Relaxed structures: C2/c BiVO4(010) on Fd-3m Gd2Ti2O7(100)

2 cells of BiVO4(010) on 1 of Gd2Ti2O7(100), with [100] along [011]; the film is strained by −0.9% and −1.0% in the plane and +0.9% along its normal. The learned potential PET-MAD placed the film on the substrate, for up to three pairs of terminations. DFT then relaxed up to 6 Å on each side of the interface, with the rest of the substrate held and the rest of the film rigid, and the same atoms of each slab alone.

The interface (16 Bi, 16 Gd, 120 O, 16 Ti and 16 V atoms), relaxed in r2SCAN+rVV10:
184
Lattice="7.1646 0 0 0 7.1646 0 0 0 60.48" pbc="T T F"
O 5.03 2.014 7.641
O 5.033 5.145 7.637
Ti 4.949 3.58 8.546
Gd 5.477 7.16 8.556
O 3.422 3.583 9.673
O 3.854 -0.001 9.887
O 5.863 2.287 9.957
O 5.864 4.877 9.954
O 7.136 7.164 10.384
Gd 3.678 1.801 11.051
Gd 3.675 5.367 11.053
Ti 6.974 1.732 11.232
Ti 6.972 5.425 11.235
O 0.037 3.582 12.009
O 1.577 1.48 12.172
O 1.576 5.686 12.173
O 5.633 1.466 12.418
O 3.62 3.581 12.416
O 5.631 5.698 12.418
O 3.606 7.163 12.93
Ti 1.885 0 13.52
Gd 1.781 3.582 13.542
Gd 5.349 3.583 13.661
Ti 5.394 0 13.763
O 0 0 14.41
O 2.122 1.461 14.878
O 5.043 1.461 14.878
O 0 3.582 14.878
O 2.122 5.704 14.878
O 5.043 5.704 14.878
O 3.582 3.582 15.345
Gd 0 1.791 16.144
Ti 3.582 1.791 16.144
Gd 0 5.373 16.144
Ti 3.582 5.373 16.144
O 3.582 0 16.943
O 0 0 17.411
O 2.122 2.122 17.411
O 5.043 2.122 17.411
O 2.122 5.043 17.411
O 5.043 5.043 17.411
O 0 3.582 17.878
Gd 1.791 0 18.677
Gd 5.373 0 18.677
Ti 1.791 3.582 18.677
Ti 5.373 3.582 18.677
O 3.582 3.582 19.476
O 3.582 0 19.944
O 1.461 2.122 19.944
O 5.704 2.122 19.944
O 1.461 5.043 19.944
O 5.704 5.043 19.944
O 0 0 20.411
Ti 0 1.791 21.21
Gd 3.582 1.791 21.21
Ti 0 5.373 21.21
Gd 3.582 5.373 21.21
O 0 3.582 22.009
O 1.461 1.461 22.477
O 5.704 1.461 22.477
O 3.582 3.582 22.477
O 1.461 5.704 22.477
O 5.704 5.704 22.477
O 3.582 0 22.944
Ti 1.803 0 23.604
Gd 1.747 3.573 23.698
Gd 5.371 3.554 23.823
Ti 5.447 7.139 23.84
O 0.023 7.158 24.435
O 2.06 5.684 24.923
O 2.071 1.445 24.984
O 0.036 3.559 24.982
O 5.113 5.68 25.133
O 5.138 1.468 25.181
O 3.616 3.567 25.424
Ti 3.366 5.385 26.128
Ti 3.417 1.714 26.169
Gd 0.117 1.756 26.377
Gd 0.09 5.376 26.352
O 3.604 7.12 26.932
O 2.161 4.947 27.398
O 2.34 2.252 27.508
O 0.305 7.14 27.579
O 7.095 3.556 27.724
Ti 1.419 3.506 28.908
Gd 2.144 7.022 28.86
O 1.519 1.923 29.807
O 2.42 4.806 29.807
O 7.143 3.988 30.366
O 3.682 0.07 30.585
O 0.68 6.706 30.75
O 4.326 2.777 30.799
V 0.355 5.17 31.524
Bi 3.761 4.86 31.589
V 3.879 1.399 31.655
Bi 0.346 1.554 31.691
O 2.393 1.761 32.529
O 1.717 4.57 32.486
O 6.149 5.364 32.466
O 5.217 1.003 32.646
O 0.627 0.064 33.6
O 4.228 3.615 33.621
O 3.396 6.404 33.63
O 7.029 2.873 33.705
V 2.014 6.816 34.547
Bi 5.595 6.82 34.519
V 5.601 3.213 34.587
Bi 2.029 3.25 34.578
O 1.593 5.394 35.445
O 2.411 1.039 35.477
O 5.197 1.774 35.468
O 5.959 4.595 35.521
O 7.039 0.039 36.525
O 0.586 2.821 36.534
O 3.457 3.622 36.525
O 4.168 6.403 36.534
V 0.226 1.428 37.473
Bi 3.812 1.427 37.47
Bi 0.229 5.01 37.47
V 3.808 5.01 37.473
O 1.622 1.067 38.412
O 5.991 1.783 38.41
O 5.204 4.65 38.412
O 2.409 5.366 38.41
O 3.411 2.861 39.439
O 0.62 3.572 39.436
O 6.993 6.444 39.439
O 4.202 7.154 39.436
V 2.016 3.219 40.379
Bi 5.599 3.22 40.382
Bi 2.016 6.803 40.382
V 5.598 6.802 40.379
O 5.961 1.029 41.317
O 1.663 1.829 41.326
O 2.379 4.611 41.317
O 5.245 5.411 41.326
O 3.457 0.039 42.362
O 4.168 2.821 42.371
O 7.039 3.622 42.362
O 0.586 6.403 42.371
Bi 0.229 1.427 43.307
V 3.808 1.428 43.311
V 0.226 5.01 43.311
Bi 3.812 5.01 43.307
O 5.204 1.067 44.249
O 2.409 1.783 44.248
O 1.622 4.65 44.249
O 5.991 5.366 44.248
O 6.993 2.861 45.276
O 4.202 3.572 45.273
O 3.411 6.444 45.276
O 0.62 7.154 45.273
Bi 2.016 3.22 46.219
V 5.598 3.219 46.216
V 2.016 6.802 46.216
Bi 5.599 6.803 46.219
O 2.379 1.029 47.154
O 5.245 1.829 47.163
O 5.961 4.611 47.154
O 1.663 5.411 47.163
O 7.003 0.067 48.251
O 0.62 2.788 48.252
O 3.421 3.65 48.251
O 4.202 6.37 48.252
V 0.228 1.428 49.192
Bi 3.81 1.429 49.198
Bi 0.228 5.011 49.198
V 3.81 5.01 49.192
O 1.666 1.044 50.106
O 5.954 1.81 50.107
O 5.248 4.626 50.106
O 2.372 5.392 50.107
O 3.522 2.864 51.072
O 0.518 3.571 51.068
O 7.104 6.446 51.072
O 4.1 7.153 51.068
Bi 5.602 3.219 51.944
Bi 2.02 6.801 51.944
V 2.019 3.218 51.973
V 5.601 6.801 51.973
O 5.883 0.973 52.917
O 1.734 1.882 52.916
O 2.301 4.556 52.917
O 5.316 5.464 52.916

The strained slab of C2/c BiVO4(010) alone (16 Bi, 64 O and 16 V atoms), relaxed in r2SCAN+rVV10:
96
Lattice="7.1646 0 0 0 7.1646 0 0 0 35.84" pbc="T T F"
O 3.431 0.133 6.832
O 7.013 3.717 6.831
O 4.022 2.796 6.91
O 0.439 6.38 6.91
Bi 0.236 1.319 7.845
V 3.782 1.396 7.815
Bi 3.818 4.901 7.845
V 0.2 4.979 7.815
O 5.315 0.979 8.653
O 1.733 4.561 8.653
O 2.312 1.694 8.782
O 5.895 5.276 8.782
O 7.02 2.779 9.702
O 4.136 3.556 9.665
O 3.438 6.361 9.702
O 0.554 7.138 9.665
Bi 1.998 3.182 10.593
V 5.589 3.202 10.594
V 2.007 6.784 10.594
Bi 5.58 6.764 10.593
O 2.385 0.981 11.543
O 5.181 1.847 11.527
O 5.967 4.564 11.544
O 1.598 5.429 11.527
O 7.013 0.022 12.632
O 0.56 2.803 12.64
O 3.431 3.604 12.632
O 4.142 6.385 12.64
V 0.2 1.41 13.58
Bi 3.786 1.409 13.577
Bi 0.203 4.992 13.577
V 3.782 4.992 13.58
O 1.596 1.05 14.519
O 5.966 1.765 14.517
O 5.178 4.632 14.519
O 2.383 5.348 14.517
O 3.385 2.843 15.546
O 0.594 3.554 15.542
O 6.967 6.426 15.546
O 4.176 7.136 15.542
V 1.99 3.201 16.485
Bi 5.573 3.203 16.488
Bi 1.99 6.785 16.488
V 5.572 6.784 16.485
O 5.935 1.011 17.424
O 1.637 1.811 17.432
O 2.353 4.593 17.424
O 5.219 5.394 17.432
O 3.431 0.022 18.469
O 4.142 2.803 18.477
O 7.013 3.604 18.469
O 0.56 6.385 18.477
Bi 0.203 1.409 19.414
V 3.782 1.41 19.417
V 0.2 4.992 19.417
Bi 3.786 4.992 19.414
O 5.178 1.05 20.356
O 2.383 1.765 20.354
O 1.596 4.632 20.356
O 5.966 5.348 20.354
O 6.967 2.843 21.383
O 4.176 3.554 21.38
O 3.385 6.426 21.383
O 0.594 7.136 21.38
Bi 1.99 3.203 22.325
V 5.572 3.201 22.323
V 1.99 6.784 22.323
Bi 5.573 6.785 22.325
O 2.353 1.011 23.261
O 5.219 1.811 23.27
O 5.935 4.593 23.261
O 1.637 5.394 23.27
O 6.977 0.049 24.358
O 0.594 2.77 24.359
O 3.395 3.632 24.358
O 4.176 6.352 24.359
V 0.202 1.41 25.299
Bi 3.784 1.411 25.305
Bi 0.202 4.993 25.305
V 3.784 4.992 25.299
O 1.64 1.026 26.212
O 5.928 1.792 26.214
O 5.222 4.608 26.212
O 2.346 5.374 26.214
O 3.496 2.846 27.179
O 0.492 3.553 27.175
O 7.079 6.428 27.179
O 4.074 7.135 27.175
V 1.993 3.201 28.079
Bi 5.576 3.201 28.051
Bi 1.994 6.783 28.051
V 5.576 6.783 28.079
O 5.858 0.955 29.024
O 1.708 1.864 29.023
O 2.275 4.538 29.024
O 5.29 5.446 29.023

The interface (16 Bi, 16 Gd, 120 O, 16 Ti and 16 V atoms), relaxed in r2SCAN+rVV10:
184
Lattice="7.1646 0 0 0 7.1646 0 0 0 60.48" pbc="T T F"
O 5.03 2.014 7.633
O 5.033 5.145 7.629
Ti 4.949 3.58 8.538
Gd 5.477 7.16 8.548
O 3.422 3.583 9.666
O 3.854 -0.001 9.879
O 5.863 2.287 9.949
O 5.864 4.877 9.947
O 7.136 7.164 10.377
Gd 3.678 1.801 11.043
Gd 3.675 5.367 11.045
Ti 6.974 1.732 11.224
Ti 6.972 5.425 11.227
O 0.037 3.582 12.002
O 1.577 1.48 12.165
O 1.576 5.686 12.165
O 5.633 1.466 12.411
O 3.62 3.581 12.409
O 5.631 5.698 12.41
O 3.606 7.163 12.923
Ti 1.885 0 13.513
Gd 1.781 3.582 13.535
Gd 5.349 3.583 13.653
Ti 5.394 0 13.755
O 0 0 14.402
O 2.122 1.461 14.87
O 5.043 1.461 14.87
O 0 3.582 14.87
O 2.122 5.704 14.87
O 5.043 5.704 14.87
O 3.582 3.582 15.338
Gd 0 1.791 16.137
Ti 3.582 1.791 16.137
Gd 0 5.373 16.137
Ti 3.582 5.373 16.137
O 3.582 0 16.935
O 0 0 17.403
O 2.122 2.122 17.403
O 5.043 2.122 17.403
O 2.122 5.043 17.403
O 5.043 5.043 17.403
O 0 3.582 17.871
Gd 1.791 0 18.67
Gd 5.373 0 18.67
Ti 1.791 3.582 18.67
Ti 5.373 3.582 18.67
O 3.582 3.582 19.469
O 3.582 0 19.936
O 1.461 2.122 19.936
O 5.704 2.122 19.936
O 1.461 5.043 19.936
O 5.704 5.043 19.936
O 0 0 20.404
Ti 0 1.791 21.203
Gd 3.582 1.791 21.203
Ti 0 5.373 21.203
Gd 3.582 5.373 21.203
O 0 3.582 22.002
O 1.461 1.461 22.469
O 5.704 1.461 22.469
O 3.582 3.582 22.469
O 1.461 5.704 22.469
O 5.704 5.704 22.469
O 3.582 0 22.937
Ti 1.805 0.001 23.596
Gd 1.751 3.592 23.696
Ti 5.449 0.029 23.832
Gd 5.373 3.612 23.813
O 0.023 0.009 24.427
O 2.062 1.481 24.917
O 0.037 3.606 24.977
O 2.067 5.722 24.981
O 5.117 1.487 25.127
O 5.144 5.698 25.179
O 3.616 3.599 25.409
Ti 3.368 1.783 26.12
Ti 3.419 5.455 26.163
Gd 0.091 1.791 26.349
Gd 0.11 5.413 26.367
O 3.607 0.049 26.923
O 2.165 2.219 27.394
O 2.354 4.911 27.506
O 0.31 0.025 27.575
O 7.102 3.614 27.72
Gd 2.151 0.15 28.858
Ti 1.428 3.665 28.901
O 2.426 2.365 29.803
O 1.526 5.249 29.801
O 7.153 3.187 30.363
O 3.693 7.102 30.575
O 0.69 0.469 30.744
O 4.336 4.395 30.795
V 0.367 2.005 31.519
Bi 3.771 2.314 31.586
V 3.891 5.776 31.649
Bi 0.358 5.621 31.684
O 6.162 1.81 32.46
O 1.727 2.605 32.481
O 2.406 5.41 32.521
O 5.226 6.172 32.639
O 3.405 0.772 33.632
O 4.242 3.557 33.617
O 0.642 7.109 33.601
O 7.035 4.3 33.701
V 2.024 0.361 34.549
Bi 5.605 0.357 34.517
Bi 2.038 3.926 34.575
V 5.61 3.963 34.586
O 1.598 1.784 35.444
O 5.964 2.579 35.522
O 5.203 5.403 35.465
O 2.417 6.135 35.481
O 4.168 0.77 36.517
O 3.458 3.561 36.521
O 0.586 4.352 36.517
O 7.04 7.143 36.521
Bi 0.234 2.166 37.463
V 3.816 2.166 37.461
V 0.233 5.748 37.461
Bi 3.817 5.749 37.463
O 2.425 1.813 38.407
O 5.207 2.529 38.399
O 6.008 5.395 38.407
O 1.625 6.111 38.399
O 4.218 0.024 39.444
O 0.636 3.607 39.444
O 7 0.736 39.453
O 3.417 4.318 39.453
Bi 2.024 0.379 40.389
V 5.606 0.376 40.392
V 2.024 3.958 40.392
Bi 5.606 3.961 40.389
O 5.246 1.772 41.331
O 2.38 2.559 41.329
O 1.664 5.354 41.331
O 5.962 6.141 41.329
O 0.586 0.77 42.355
O 7.04 3.561 42.358
O 4.168 4.352 42.355
O 3.458 7.143 42.358
V 0.233 2.166 43.298
Bi 3.817 2.166 43.301
Bi 0.234 5.749 43.301
V 3.816 5.748 43.298
O 6.008 1.813 44.245
O 1.625 2.529 44.236
O 2.425 5.395 44.245
O 5.207 6.111 44.236
O 0.636 0.024 45.281
O 3.417 0.736 45.29
O 4.218 3.607 45.281
O 7 4.318 45.29
V 2.024 0.376 46.23
Bi 5.606 0.379 46.226
Bi 2.024 3.961 46.226
V 5.606 3.958 46.23
O 1.664 1.772 47.168
O 5.962 2.559 47.167
O 5.246 5.354 47.168
O 2.38 6.141 47.167
O 4.205 0.803 48.251
O 3.425 3.525 48.254
O 0.622 4.385 48.251
O 7.007 7.108 48.254
Bi 0.235 2.166 49.198
V 3.814 2.164 49.194
V 0.232 5.746 49.194
Bi 3.818 5.748 49.198
O 2.377 1.787 50.11
O 5.251 2.551 50.108
O 5.96 5.369 50.11
O 1.668 6.133 50.108
O 4.102 0.022 51.07
O 7.107 0.73 51.079
O 0.519 3.604 51.07
O 3.525 4.312 51.079
Bi 2.019 0.369 51.95
V 5.601 0.378 51.976
V 2.019 3.96 51.976
Bi 5.602 3.951 51.95
O 5.312 1.723 52.913
O 2.301 2.631 52.928
O 1.73 5.305 52.913
O 5.883 6.214 52.928

The strained slab of C2/c BiVO4(010) alone (16 Bi, 64 O and 16 V atoms), relaxed in r2SCAN+rVV10:
96
Lattice="7.1646 0 0 0 7.1646 0 0 0 35.84" pbc="T T F"
O 0.535 0.914 6.825
O 4.121 4.503 6.822
O 3.53 0.002 6.906
O 7.113 3.58 6.905
Bi 3.755 2.106 7.84
V 0.202 2.182 7.809
Bi 0.173 5.687 7.839
V 3.785 5.767 7.808
O 5.843 1.769 8.663
O 2.261 5.351 8.661
O 1.681 2.485 8.76
O 5.264 6.068 8.76
O 3.436 0.76 9.664
O 4.139 3.567 9.698
O 7.017 4.342 9.664
O 0.557 7.148 9.697
V 1.987 0.396 10.593
Bi 5.578 0.383 10.589
Bi 1.996 3.965 10.589
V 5.569 3.978 10.594
O 1.61 1.758 11.542
O 5.978 2.618 11.524
O 5.192 5.34 11.543
O 2.395 6.201 11.523
O 7.017 -0.001 12.626
O 4.146 0.791 12.623
O 3.435 3.582 12.626
O 0.564 4.373 12.623
Bi 0.212 2.187 13.569
V 3.793 2.187 13.566
V 0.211 5.769 13.566
Bi 3.794 5.77 13.569
O 2.403 1.834 14.513
O 5.185 2.55 14.504
O 5.985 5.416 14.513
O 1.603 6.132 14.504
O 4.196 0.045 15.549
O 0.613 3.628 15.549
O 6.977 0.757 15.558
O 3.395 4.339 15.558
Bi 2.001 0.4 16.494
V 5.584 0.397 16.498
V 2.002 3.979 16.498
Bi 5.584 3.982 16.494
O 5.223 1.793 17.436
O 2.357 2.58 17.435
O 1.641 5.375 17.436
O 5.939 6.162 17.435
O 3.435 -0.001 18.463
O 0.564 0.791 18.46
O 7.017 3.582 18.463
O 4.146 4.373 18.46
V 0.211 2.187 19.403
Bi 3.794 2.187 19.406
Bi 0.212 5.77 19.406
V 3.793 5.769 19.403
O 1.603 2.55 20.341
O 5.185 6.132 20.341
O 5.985 1.834 20.35
O 2.403 5.416 20.35
O 0.613 0.045 21.387
O 3.395 0.757 21.395
O 4.196 3.628 21.387
O 6.977 4.339 21.395
V 2.002 0.397 22.335
Bi 5.584 0.4 22.332
Bi 2.001 3.982 22.332
V 5.584 3.979 22.335
O 1.641 1.793 23.274
O 5.939 2.58 23.272
O 5.223 5.375 23.274
O 2.357 6.162 23.272
O 4.182 0.824 24.356
O 3.402 3.546 24.36
O 0.6 4.406 24.356
O 6.985 7.129 24.36
Bi 0.213 2.187 25.303
V 3.792 2.185 25.299
V 0.209 5.767 25.299
Bi 3.795 5.769 25.303
O 2.355 1.808 26.215
O 5.228 2.572 26.214
O 5.937 5.39 26.215
O 1.646 6.154 26.214
O 4.079 0.043 27.175
O 7.084 0.75 27.184
O 0.497 3.625 27.175
O 3.502 4.333 27.184
Bi 1.997 0.39 28.055
V 5.579 0.399 28.081
V 1.996 3.981 28.081
Bi 5.579 3.972 28.055
O 5.29 1.744 29.018
O 2.278 2.653 29.033
O 1.707 5.326 29.018
O 5.861 6.235 29.033

The interface (16 Bi, 16 Gd, 120 O, 16 Ti and 16 V atoms), relaxed in r2SCAN+rVV10:
184
Lattice="7.1646 0 0 0 7.1646 0 0 0 60.48" pbc="T T F"
O 5.513 2.291 7.66
Gd 5.752 0.437 8.912
Ti 5.379 3.554 8.914
O 6.356 5.143 9.397
O 3.74 3.996 9.515
O 3.885 0.129 9.814
O 1.278 2.473 9.939
O 5.597 2.273 10.188
O 0.008 0.127 10.544
Gd 3.258 2.054 10.777
Ti 0.162 1.99 11.22
Ti 7.054 5.514 11.17
Gd 3.554 5.621 11.174
O 0 3.735 12.071
O 1.519 5.792 12.142
O 5.591 5.749 12.204
O 3.566 3.656 12.329
O 1.574 1.573 12.399
O 5.838 1.506 12.554
O 3.573 7.155 12.947
Ti 5.386 0.123 13.642
Gd 5.361 3.546 13.6
Ti 1.835 0.036 13.664
Gd 1.836 3.604 13.664
O 0 0 14.429
O 2.122 1.461 14.896
O 5.043 1.461 14.896
O 0 3.582 14.896
O 2.122 5.704 14.896
O 5.043 5.704 14.896
O 3.582 3.582 15.364
Gd 0 1.791 16.163
Ti 3.582 1.791 16.163
Gd 0 5.373 16.163
Ti 3.582 5.373 16.163
O 3.582 0 16.962
O 0 0 17.429
O 2.122 2.122 17.429
O 5.043 2.122 17.429
O 2.122 5.043 17.429
O 5.043 5.043 17.429
O 0 3.582 17.897
Gd 1.791 0 18.696
Gd 5.373 0 18.696
Ti 1.791 3.582 18.696
Ti 5.373 3.582 18.696
O 3.582 3.582 19.495
O 3.582 0 19.963
O 1.461 2.122 19.963
O 5.704 2.122 19.963
O 1.461 5.043 19.963
O 5.704 5.043 19.963
O 0 0 20.43
Ti 0 1.791 21.229
Gd 3.582 1.791 21.229
Ti 0 5.373 21.229
Gd 3.582 5.373 21.229
O 0 3.582 22.028
O 1.461 1.461 22.495
O 5.704 1.461 22.495
O 3.582 3.582 22.495
O 1.461 5.704 22.495
O 5.704 5.704 22.495
O 3.582 0 22.963
Ti 5.387 7.134 23.718
Gd 1.775 3.636 23.787
Gd 5.403 3.576 23.761
Ti 1.788 7.047 23.769
O 7.144 0.001 24.491
O 2.151 5.703 24.947
O 5.105 5.657 24.974
O 2.029 1.468 25.15
O 0 3.555 25.055
O 5.075 1.454 25.186
O 3.581 3.513 25.407
Gd 7.129 1.602 26.225
Ti 3.472 1.73 26.202
Ti 3.786 5.257 26.289
Gd 7.011 5.307 26.489
O 3.629 7.157 26.869
O 2.14 4.938 27.422
O 5.014 4.881 27.46
O 0.411 7.154 27.628
O 0.128 3.321 27.759
O 2.732 2.151 28.018
Ti 1.664 3.583 28.571
Gd 2.316 6.905 28.669
O 1.942 4.948 29.897
O 0.544 2.809 30.34
O 3.979 6.87 30.54
O 1.176 0.262 30.779
O 4.685 4.119 30.811
V 0.713 1.724 31.571
Bi 0.751 5.364 31.59
V 4.194 5.544 31.584
Bi 4.265 2.056 31.706
O 6.341 1.558 32.397
O 2.05 2.365 32.487
O 2.716 5.201 32.545
O 5.491 5.937 32.625
O 3.768 0.615 33.575
O 4.558 3.275 33.567
O 0.958 6.982 33.559
O 0.202 4.058 33.666
Bi 5.936 0.087 34.46
V 2.364 0.177 34.489
Bi 2.371 3.742 34.526
V 5.95 3.713 34.543
O 1.956 1.562 35.424
O 5.531 5.138 35.424
O 2.751 5.943 35.411
O 6.308 2.346 35.479
O 4.508 0.553 36.492
O 3.797 3.334 36.5
O 0.926 4.135 36.492
O 0.214 6.917 36.5
Bi 0.571 1.941 37.437
V 4.157 1.941 37.44
V 0.574 5.524 37.44
Bi 4.153 5.523 37.437
O 2.761 1.581 38.379
O 5.556 2.297 38.377
O 6.343 5.163 38.379
O 1.973 5.879 38.377
O 0.18 0.503 39.402
O 0.972 3.375 39.406
O 3.763 4.086 39.402
O 4.554 6.957 39.406
Bi 2.366 0.151 40.348
V 5.949 0.15 40.345
V 2.367 3.733 40.345
Bi 5.948 3.734 40.348
O 5.586 1.542 41.284
O 2.719 2.343 41.292
O 2.003 5.125 41.284
O 6.302 5.925 41.292
O 0.926 0.553 42.329
O 0.214 3.334 42.337
O 4.508 4.135 42.329
O 3.797 6.917 42.337
V 0.574 1.941 43.277
Bi 4.153 1.941 43.274
Bi 0.571 5.523 43.274
V 4.157 5.524 43.277
O 6.343 1.581 44.216
O 1.973 2.297 44.214
O 2.761 5.163 44.216
O 5.556 5.879 44.214
O 3.763 0.503 45.24
O 4.554 3.375 45.243
O 0.18 4.086 45.24
O 0.972 6.957 45.243
V 2.367 0.15 46.183
Bi 5.948 0.151 46.185
Bi 2.366 3.734 46.185
V 5.949 3.733 46.183
O 2.003 1.542 47.121
O 6.302 2.343 47.13
O 5.586 5.125 47.121
O 2.719 5.925 47.13
O 4.544 0.581 48.217
O 3.762 3.301 48.219
O 0.962 4.163 48.217
O 0.18 6.884 48.219
Bi 0.572 1.942 49.165
V 4.155 1.941 49.159
V 0.573 5.524 49.159
Bi 4.154 5.525 49.165
O 2.717 1.557 50.072
O 5.593 2.323 50.074
O 6.299 5.139 50.072
O 2.011 5.906 50.074
O 0.282 0.502 51.035
O 0.86 3.377 51.039
O 3.865 4.084 51.035
O 4.443 6.959 51.039
V 5.946 0.15 51.939
Bi 2.362 0.15 51.911
V 2.363 3.732 51.939
Bi 5.945 3.732 51.911
O 5.664 1.487 52.884
O 2.649 2.395 52.883
O 2.081 5.069 52.884
O 6.231 5.977 52.883
